Relaxed point defects in Sr9Ge2S8 (P2)

Each is one defect in a periodic cell, named by the atoms that it adds and removes. Nearby atoms may have rearranged, and its site needn't be the most stable one. Unless it was free, the lattice is the bulk crystal's, which may come from another functional.

One S vacancy (Ge8S31Sr36), relaxed in r2SCAN:
75
Lattice="0 -12.0968 0 -13.487 -12.0968 0.0785 -0.039 -12.0968 -13.5524" pbc="T T T"
Ge -12.339 -27.417 -13.13
Ge -12.285 -33.488 -12.958
S -4.784 -24.271 -12.835
S -4.807 -18.229 -12.832
Sr -11.376 -30.527 -12.711
Sr -4.788 -27.305 -12.724
Sr -11.338 -24.501 -12.743
Sr -4.825 -21.256 -12.713
Ge -0.511 -16.955 -12.261
Ge -0.455 -23.041 -12.129
S -7.575 -27.28 -11.503
S -7.621 -21.234 -11.487
Sr -7.479 -24.256 -11.436
Sr -7.492 -18.21 -11.433
Sr -3.439 -18.103 -10.152
S -10.169 -24.275 -10.073
Sr -3.439 -24.141 -10.144
S -3.608 -21.117 -10.1
S -10.175 -18.206 -10.054
S -3.579 -15.069 -10.101
Sr -10.223 -27.29 -9.971
Sr -10.311 -21.256 -9.979
S -6.142 -24.197 -8.765
S -6.142 -18.149 -8.768
Sr -12.837 -30.094 -8.689
Sr -12.831 -24.213 -8.686
Sr -6.178 -21.178 -8.745
Sr -6.154 -15.128 -8.745
S -12.755 -27.153 -8.575
Sr -2.035 -15.08 -7.558
Sr -2.032 -9.037 -7.593
S -2.045 -18.108 -7.514
S -2.045 -12.053 -7.508
S -8.842 -21.179 -7.379
S -8.818 -15.137 -7.37
Sr -8.825 -24.205 -7.34
Sr -8.817 -18.163 -7.337
S -4.724 -21.191 -6.085
Sr -4.744 -18.165 -6.111
S -4.73 -15.141 -6.07
Sr -4.74 -12.118 -6.107
Sr -11.527 -27.181 -5.867
S -11.509 -24.159 -5.936
Sr -11.522 -21.136 -5.865
S -11.515 -18.115 -5.947
S -0.79 -15.057 -4.88
S -0.787 -9.006 -4.918
Sr -0.722 -12.042 -4.777
Sr -0.729 -5.985 -4.777
Sr -7.396 -21.18 -4.703
S -7.418 -18.152 -4.677
Sr -7.391 -15.13 -4.7
S -7.413 -12.099 -4.68
Sr -3.293 -15.195 -3.46
Sr -3.302 -9.15 -3.488
S -9.972 -21.126 -3.356
S -3.378 -12.159 -3.368
S -3.395 -6.128 -3.384
Sr -10.119 -18.099 -3.299
S -9.962 -15.077 -3.346
Sr -10.109 -12.059 -3.301
Sr -6.084 -18.211 -2.009
Sr -6.065 -12.158 -2.009
S -5.969 -15.185 -1.944
S -5.971 -9.133 -1.945
Ge -13.045 -23.002 -1.179
Ge -13.081 -17.022 -1.242
Sr -8.751 -15.216 -0.726
Sr -2.173 -12.356 -0.696
Sr -8.779 -9.168 -0.719
Sr -2.224 -6.344 -0.716
S -8.777 -18.235 -0.606
S -8.749 -12.186 -0.616
Ge -1.226 -3.222 -0.463
Ge -1.179 -9.252 -0.274
